Relaxed structures from a DFT study of one H2 molecule in hydrogenated amorphous carbon (a-C:H) with 36% H (modelled as C96H54)

They can include metastable forms, forms that only their symmetry keeps from distorting, and reference structures, such as a clean host or a free molecule. Many lattices were held, and may come from another functional. Learned potentials proposed many of the starting structures, and made any amorphous part.

A cell of the film with one added H2 (96 C and 56 H atoms), relaxed in r2SCAN+rVV10:
152
Lattice="10.5787 -0.1327 0.0461 -0.1333 10.3757 0.0288 0.0463 0.0286 10.0844" pbc="T T T"
C 0.394 3.88 0.135
C 8.761 4.701 0.094
C 3.67 1.187 0.191
C 4.022 6.962 0.184
H 6.409 7.858 0.325
H 5.592 3.581 0.447
H 4.927 6.382 0.383
C 10.247 1.027 0.505
C 2.917 3.534 0.529
C 1.51 6.81 0.471
C 8.548 9.346 0.535
C 2.823 6.057 0.635
C 0.027 6.381 0.638
C 8.019 2.498 0.652
C 1.475 3.035 0.66
H 5.635 0.62 0.777
C 1.251 1.689 0.788
C 7.661 3.961 0.835
C 10.119 4.809 0.821
C 2.52 0.882 0.936
H 7.161 1.869 0.912
C 4.072 8.317 0.917
C 2.639 8.833 0.929
C 9.652 10.029 0.956
H 8.385 8.405 1.058
H 0.646 8.576 1.061
C 9.267 1.939 1.369
C 1.505 7.989 1.391
H 10.208 6.723 1.589
H 4.492 4.503 1.657
H 3.008 5.797 1.659
H 9.838 2.729 1.842
H 10.159 9.638 1.834
C 2.437 10.046 1.766
H 4.449 2.779 1.882
C 3.818 3.673 1.876
H 7.503 4.316 1.862
H 9.992 4.604 1.894
H 4.56 8.285 1.897
H 8.919 1.321 2.204
H 9.045 8.403 2.677
H 1.201 5.45 2.832
C 1.262 7.704 2.888
H 0.201 7.825 3.075
C 2.261 9.934 3.11
C 1.71 6.343 3.187
H 6.235 0.528 3.318
C 3.441 3.82 3.346
H 6.557 7.959 3.284
H 7.361 6.397 3.386
H 6.919 0.324 3.544
H 2.242 0.478 3.648
C 8.671 8.108 3.641
C 2.897 6.294 3.787
C 7.358 7.415 3.809
H 3.535 2.885 3.903
H 4.198 8.067 3.917
C 2.039 8.608 3.869
C 3.383 4.927 4.116
H 9.52 5.455 4.398
C 3.262 7.702 4.36
H 9.831 2.877 4.471
H 5.175 6.089 4.574
H 8.116 3.174 4.717
C 9.258 8.416 4.8
H 5.603 8.897 5.089
C 10.38 9.32 5.121
C 9.113 3.353 5.155
C 1.218 8.923 5.209
C 9.344 4.849 5.288
H 1.529 5.414 5.333
C 7.158 7.407 5.34
H 0.579 6.89 5.446
C 3.596 4.993 5.608
C 4.898 5.906 5.618
H 7.091 6.376 5.674
C 10.113 0.039 5.817
C 5.959 8.209 5.866
H 5.689 5.278 6.011
C 3.462 7.8 5.961
C 8.421 7.99 5.964
C 2.111 9.831 6
H 4.557 3.05 6.066
C 2.257 5.524 6.125
C 1.005 7.609 6.148
C 0.511 1.162 6.199
C 1.815 0.788 6.285
C 4.851 7.252 6.342
C 8.752 0.135 6.388
C 3.255 9.224 6.416
H 5.624 0.513 6.519
H 0.796 3.263 6.477
C 3.972 3.868 6.477
C 9.215 5.367 6.524
H 2.543 1.513 6.647
C 9.222 2.791 6.591
H 6.765 3.858 6.601
C 2.349 6.943 6.647
C 7.915 9.34 6.629
H 7.348 1.692 6.772
C 0.097 2.489 6.819
H 1.861 4.896 6.921
C 9.177 6.923 6.901
C 8.393 1.501 7.005
C 6.464 9.054 7.094
H 5.758 2.275 7.183
C 10.51 7.654 7.273
H 10.243 8.716 7.329
C 8.755 4.134 7.441
C 5.471 10.223 7.422
C 7.227 4.174 7.54
C 4.003 9.775 7.584
H 6.937 5.213 7.706
H 3.623 0.332 7.821
C 3.803 3.998 7.819
H 8.612 6.903 7.822
C 5.195 7.081 7.881
H 5.478 6.041 8.045
C 2.754 6.683 8.197
C 0.299 2.311 8.325
C 5.68 2.261 8.268
H 7.273 7.431 8.271
C 6.366 8.024 8.255
H 1.347 2.057 8.499
H 10.305 0.094 8.626
C 8.5 1.359 8.587
C 4.353 2.891 8.628
C 3.09 5.103 8.566
C 0.354 7.42 8.595
C 5.926 0.773 8.684
C 6.804 3.285 8.743
C 4.005 7.372 8.719
C 3.801 8.879 8.817
C 9.109 3.847 8.913
C 7.394 0.442 9.036
C 10.004 1.076 9.011
C 10.478 3.375 9.119
C 1.728 7.421 9.125
H 1.745 9.699 9.139
C 8.136 2.653 9.209
C 2.396 8.877 9.449
H 9.013 7.123 9.487
C 10.068 6.946 9.583
C 6.274 8.68 9.671
C 3.711 2.545 9.77
H 6.181 5.123 9.814
C 7.439 9.68 9.768
C 2.951 4.882 9.891
H 8.388 5.696 9.938
C 4.81 9.24 9.947
C 5.02 0.386 10.02
C 6.466 4.089 10.029

A cell of the film with one added H2 (96 C and 56 H atoms), relaxed in r2SCAN+rVV10:
152
Lattice="10.5787 -0.1327 0.0461 -0.1333 10.3757 0.0288 0.0463 0.0286 10.0844" pbc="T T T"
C 0.395 3.865 0.131
C 8.762 4.686 0.09
C 3.672 1.172 0.188
C 4.024 6.948 0.179
H 6.411 7.843 0.321
H 5.594 3.564 0.443
H 4.929 6.367 0.379
C 10.248 1.013 0.501
C 2.919 3.52 0.525
C 1.512 6.795 0.466
C 8.55 9.331 0.53
C 8.02 2.483 0.647
C 2.825 6.043 0.631
C 0.029 6.367 0.633
C 1.477 3.021 0.656
H 5.636 0.605 0.774
C 1.252 1.675 0.784
C 7.662 3.946 0.83
C 10.12 4.795 0.817
C 2.521 0.868 0.932
H 7.161 1.855 0.906
C 4.074 8.303 0.913
C 2.641 8.819 0.925
C 9.654 10.013 0.951
H 8.388 8.39 1.053
H 0.647 8.562 1.057
C 9.267 1.923 1.365
C 1.507 7.974 1.387
H 10.21 6.709 1.584
H 4.493 4.491 1.652
H 3.009 5.783 1.654
H 9.837 2.713 1.84
H 10.161 9.623 1.829
C 2.437 10.032 1.762
H 4.452 2.767 1.879
C 3.82 3.661 1.872
H 7.503 4.301 1.857
H 9.993 4.59 1.89
H 4.562 8.271 1.892
H 8.917 1.304 2.2
H 9.05 8.386 2.673
H 1.203 5.436 2.829
C 1.264 7.689 2.884
H 0.202 7.81 3.071
C 2.259 9.919 3.105
C 1.712 6.329 3.183
C 3.443 3.807 3.341
H 6.561 7.955 3.28
H 7.357 6.388 3.377
H 5.084 0.617 3.509
H 2.239 0.464 3.643
C 8.675 8.092 3.637
H 5.782 0.844 3.656
C 2.899 6.28 3.783
C 7.359 7.405 3.804
H 3.538 2.872 3.898
H 4.2 8.053 3.913
C 2.039 8.593 3.864
C 3.385 4.913 4.111
H 9.522 5.441 4.394
C 3.264 7.688 4.355
H 9.833 2.863 4.467
H 5.177 6.074 4.57
H 8.118 3.16 4.713
C 9.261 8.4 4.795
H 5.607 8.885 5.085
C 10.382 9.305 5.117
C 9.115 3.339 5.151
C 1.219 8.909 5.205
C 9.346 4.835 5.284
H 1.531 5.4 5.329
C 7.16 7.394 5.334
H 0.581 6.876 5.442
C 3.598 4.979 5.604
C 4.9 5.892 5.614
H 7.093 6.362 5.666
C 10.114 0.024 5.813
C 5.961 8.195 5.861
H 5.69 5.264 6.007
C 3.463 7.786 5.956
C 8.423 7.976 5.96
C 2.113 9.817 5.995
H 4.556 3.034 6.06
C 2.259 5.509 6.12
C 1.006 7.594 6.143
C 0.513 1.148 6.195
C 1.817 0.774 6.281
C 4.852 7.238 6.337
C 8.753 0.121 6.383
C 3.256 9.209 6.412
H 5.625 0.499 6.515
H 0.798 3.249 6.473
C 3.973 3.853 6.473
C 9.216 5.353 6.52
H 2.545 1.499 6.643
C 9.224 2.777 6.587
H 6.766 3.844 6.597
C 2.351 6.928 6.643
C 7.916 9.326 6.624
H 7.35 1.678 6.77
C 0.098 2.474 6.816
H 1.863 4.881 6.917
C 9.178 6.909 6.897
C 8.395 1.487 7.001
C 6.466 9.04 7.089
H 5.758 2.259 7.178
C -0.067 7.772 7.223
H 10.244 8.701 7.325
C 8.757 4.12 7.437
C 5.473 10.208 7.418
C 7.229 4.16 7.535
C 4.005 9.76 7.58
H 6.939 5.198 7.702
H 3.625 0.317 7.817
C 3.804 3.983 7.815
H 8.613 6.889 7.818
C 5.196 7.067 7.877
H 5.48 6.027 8.04
C 2.756 6.668 8.193
C 5.681 2.246 8.263
C 0.301 2.296 8.321
H 7.274 7.416 8.266
C 6.368 8.01 8.251
H 1.349 2.043 8.496
H 10.307 0.08 8.622
C 8.502 1.344 8.583
C 4.353 2.876 8.624
C 3.092 5.088 8.561
C 0.356 7.406 8.59
C 5.928 0.758 8.68
C 6.806 3.27 8.738
C 4.006 7.357 8.715
C 3.803 8.865 8.813
C 9.111 3.833 8.908
C 7.396 0.427 9.031
C 10.006 1.062 9.008
C 10.48 3.36 9.115
C 1.729 7.406 9.121
H 1.747 9.685 9.135
C 8.137 2.638 9.205
C 2.398 8.862 9.444
H 9.015 7.108 9.483
C 10.07 6.931 9.579
C 6.276 8.665 9.667
C 3.712 2.531 9.766
H 6.179 5.107 9.81
C 7.441 9.665 9.763
C 2.952 4.868 9.886
H 8.389 5.681 9.934
C 4.811 9.226 9.942
C 5.022 0.372 10.017
C 6.467 4.074 10.025

A cell of the film with one added H2 (96 C and 56 H atoms), relaxed in r2SCAN+rVV10:
152
Lattice="10.5787 -0.1327 0.0461 -0.1333 10.3757 0.0288 0.0463 0.0286 10.0844" pbc="T T T"
C 0.427 3.858 0.133
C 8.79 4.674 0.108
C 3.704 1.165 0.193
C 4.051 6.941 0.185
H 6.439 7.834 0.328
H 4.957 6.362 0.383
C 10.284 1.003 0.5
C 2.952 3.513 0.528
H 5.632 3.527 0.467
C 1.54 6.786 0.472
C 8.583 9.321 0.533
C 2.854 6.034 0.636
C 0.057 6.356 0.639
C 8.055 2.468 0.66
C 1.51 3.011 0.651
H 5.665 0.595 0.784
C 1.286 1.665 0.774
C 7.694 3.929 0.849
C 10.152 4.783 0.827
C 2.553 0.86 0.936
H 7.2 1.836 0.92
C 4.1 8.294 0.919
C 2.666 8.81 0.93
C 9.688 10.004 0.95
H 8.423 8.38 1.056
H 0.673 8.551 1.063
C 9.307 1.912 1.371
C 1.534 7.965 1.393
H 4.536 4.481 1.639
H 10.237 6.699 1.589
H 3.039 5.773 1.659
H 9.877 2.704 1.841
H 10.196 9.614 1.827
C 2.467 10.024 1.767
H 4.489 2.757 1.874
C 3.863 3.654 1.871
H 7.538 4.28 1.878
H 10.032 4.578 1.901
H 4.585 8.261 1.899
H 8.965 1.293 2.209
H 9.077 8.38 2.68
H 1.238 5.426 2.832
C 1.293 7.68 2.891
H 0.231 7.8 3.079
C 2.298 9.909 3.112
C 1.744 6.32 3.189
C 3.51 3.81 3.345
H 6.587 7.95 3.287
H 1.159 2.652 3.403
H 7.381 6.383 3.385
C 8.702 8.086 3.643
H 2.303 0.451 3.655
C 2.931 6.275 3.789
C 7.385 7.4 3.81
H 3.622 2.879 3.904
H 4.228 8.049 3.92
C 2.069 8.585 3.87
H 0.997 2.208 3.981
C 3.43 4.914 4.114
H 9.718 2.844 4.442
H 9.505 5.428 4.399
C 3.292 7.683 4.362
H 5.211 6.076 4.579
H 8.036 3.187 4.802
C 9.287 8.394 4.802
H 5.634 8.885 5.094
C 10.408 9.299 5.123
C 9.066 3.335 5.171
C 1.246 8.902 5.211
C 9.336 4.826 5.293
H 1.566 5.389 5.33
C 7.186 7.391 5.341
H 0.608 6.865 5.447
C 3.636 4.976 5.608
C 4.934 5.892 5.622
H 7.119 6.36 5.673
C 10.137 0.017 5.82
C 5.989 8.192 5.87
H 5.725 5.266 6.015
C 3.491 7.781 5.963
C 8.449 7.971 5.966
C 2.136 9.81 6.006
H 4.598 3.033 6.067
C 2.293 5.501 6.122
C 1.033 7.584 6.148
C 0.532 1.14 6.206
C 1.837 0.765 6.295
C 4.88 7.236 6.345
C 8.777 0.114 6.392
C 3.281 9.204 6.421
H 5.652 0.493 6.526
H 0.808 3.246 6.461
C 4.011 3.85 6.477
C 9.233 5.347 6.53
C 9.231 2.771 6.597
H 6.778 3.856 6.625
C 2.379 6.92 6.647
C 7.942 9.319 6.633
H 2.565 1.492 6.655
H 7.368 1.663 6.785
C 0.112 2.472 6.812
H 1.899 4.871 6.918
C 9.204 6.904 6.904
C 8.415 1.478 7.014
C 6.493 9.034 7.098
H 5.795 2.254 7.189
C -0.039 7.763 7.228
H 10.275 8.693 7.332
C 5.5 10.202 7.427
C 8.776 4.116 7.454
C 7.25 4.161 7.561
C 4.031 9.755 7.588
H 6.967 5.198 7.742
H 3.651 0.312 7.825
C 3.837 3.977 7.819
H 8.64 6.887 7.826
C 5.223 7.062 7.884
H 5.505 6.022 8.046
C 2.784 6.661 8.198
C 5.712 2.239 8.273
C 0.323 2.296 8.318
H 7.301 7.409 8.273
C 6.395 8.003 8.259
H 1.373 2.045 8.487
H 10.339 0.076 8.619
C 8.529 1.335 8.592
C 4.385 2.87 8.628
C 3.122 5.081 8.565
C 0.384 7.395 8.595
C 5.956 0.75 8.69
C 4.033 7.351 8.721
C 6.833 3.26 8.757
C 3.83 8.858 8.82
C 9.136 3.826 8.921
C 7.424 0.418 9.042
C 10.036 1.056 9.008
C 10.506 3.357 9.118
C 1.757 7.397 9.127
H 1.773 9.677 9.141
C 8.166 2.628 9.217
H 9.042 7.088 9.485
C 2.424 8.854 9.45
C 10.098 6.916 9.583
C 6.304 8.656 9.675
C 3.744 2.524 9.77
H 6.193 5.083 9.843
C 7.47 9.655 9.771
C 2.983 4.86 9.89
C 5.052 0.364 10.025
C 6.495 4.052 10.049
H 8.414 5.67 9.959
C 4.839 9.218 9.95

A cell of the film with one added H2 (96 C and 56 H atoms), relaxed in r2SCAN+rVV10:
152
Lattice="10.5787 -0.1327 0.0461 -0.1333 10.3757 0.0288 0.0463 0.0286 10.0844" pbc="T T T"
C 0.36 3.882 0.142
C 8.727 4.703 0.103
C 3.637 1.189 0.2
C 3.989 6.965 0.191
H 6.376 7.86 0.332
H 4.893 6.385 0.39
C 10.214 1.029 0.511
C 2.884 3.537 0.537
H 5.561 3.578 0.457
C 1.476 6.812 0.477
C 8.515 9.348 0.541
C 2.79 6.059 0.642
C -0.007 6.383 0.645
C 7.986 2.499 0.659
C 1.442 3.037 0.667
H 5.603 0.623 0.784
C 1.218 1.691 0.795
C 7.628 3.961 0.843
C 10.085 4.811 0.829
C 2.487 0.885 0.945
H 7.128 1.871 0.918
C 4.039 8.32 0.924
C 2.606 8.835 0.937
C 9.62 10.03 0.961
H 8.354 8.406 1.062
H 0.612 8.578 1.068
C 9.233 1.94 1.376
C 1.471 7.991 1.398
H 10.174 6.726 1.595
H 4.459 4.506 1.665
H 2.974 5.801 1.666
H 10.127 9.64 1.839
C 2.403 10.049 1.774
H 9.804 2.73 1.85
H 4.416 2.782 1.889
C 3.785 3.676 1.884
H 7.469 4.315 1.871
H 9.959 4.606 1.902
H 4.526 8.287 1.904
H 8.884 1.321 2.211
H 9.011 8.408 2.684
H 1.168 5.452 2.839
C 1.228 7.706 2.895
H 0.166 7.827 3.082
C 2.225 9.936 3.117
C 1.676 6.345 3.194
H 5.394 0.637 3.307
H 6.522 7.972 3.292
C 3.409 3.822 3.353
H 7.321 6.407 3.387
H 6.11 0.567 3.512
C 8.637 8.113 3.647
H 2.205 0.48 3.655
C 2.863 6.296 3.794
C 7.322 7.423 3.814
H 3.504 2.887 3.91
H 4.163 8.069 3.924
C 2.004 8.61 3.876
C 3.349 4.929 4.123
H 9.483 5.458 4.405
C 3.228 7.704 4.367
H 9.795 2.881 4.478
H 5.141 6.091 4.582
H 8.08 3.177 4.725
C 9.224 8.418 4.806
H 5.569 8.902 5.097
C 10.346 9.322 5.128
C 9.078 3.356 5.162
C 1.183 8.925 5.216
C 9.308 4.852 5.295
H 1.495 5.416 5.341
C 7.123 7.412 5.345
H 0.545 6.892 5.453
C 3.563 4.995 5.615
C 4.865 5.909 5.625
H 7.056 6.38 5.677
C 10.079 0.042 5.824
C 5.925 8.212 5.873
H 5.655 5.282 6.018
C 3.427 7.803 5.968
C 8.386 7.994 5.97
C 2.077 9.833 6.007
H 4.522 3.051 6.072
C 2.224 5.526 6.132
C 0.477 1.165 6.206
C 0.97 7.611 6.155
C 1.781 0.791 6.292
C 4.816 7.255 6.349
C 8.717 0.138 6.394
C 3.22 9.226 6.424
H 5.589 0.517 6.527
H 0.762 3.266 6.483
C 3.938 3.87 6.485
C 9.18 5.371 6.531
C 9.188 2.794 6.598
H 6.73 3.862 6.61
C 7.88 9.344 6.635
H 2.51 1.516 6.653
C 2.315 6.945 6.654
H 7.314 1.696 6.781
C 0.063 2.492 6.826
H 1.828 4.898 6.929
C 9.142 6.927 6.908
C 8.359 1.504 7.012
C 6.429 9.057 7.1
H 5.724 2.278 7.191
C 10.476 7.656 7.28
H 10.209 8.719 7.336
C 8.721 4.137 7.449
C 5.437 10.226 7.429
C 7.193 4.178 7.548
C 3.969 9.778 7.591
H 6.904 5.216 7.716
H 3.589 0.335 7.829
C 3.769 4 7.827
H 8.577 6.907 7.829
C 5.161 7.084 7.888
H 5.444 6.044 8.052
C 2.72 6.685 8.204
C 0.266 2.314 8.331
C 5.646 2.264 8.275
H 7.239 7.434 8.277
C 6.332 8.027 8.262
H 1.314 2.06 8.506
H 10.272 0.097 8.632
C 8.467 1.361 8.593
C 4.319 2.894 8.636
C 3.057 5.105 8.573
C 0.32 7.423 8.601
C 5.893 0.775 8.691
C 3.971 7.375 8.726
C 6.771 3.287 8.751
C 3.767 8.882 8.824
C 9.075 3.85 8.92
C 7.361 0.444 9.042
C 9.971 1.079 9.018
C 10.445 3.378 9.126
C 1.694 7.423 9.133
H 1.711 9.702 9.146
C 8.102 2.655 9.216
H 8.979 7.123 9.493
C 2.363 8.879 9.456
C 10.034 6.947 9.59
C 6.241 8.682 9.678
C 3.678 2.548 9.778
H 6.143 5.122 9.825
C 7.406 9.682 9.774
C 2.918 4.885 9.898
H 8.353 5.697 9.948
C 4.988 0.389 10.028
C 6.432 4.089 10.039
C 4.776 9.243 9.954
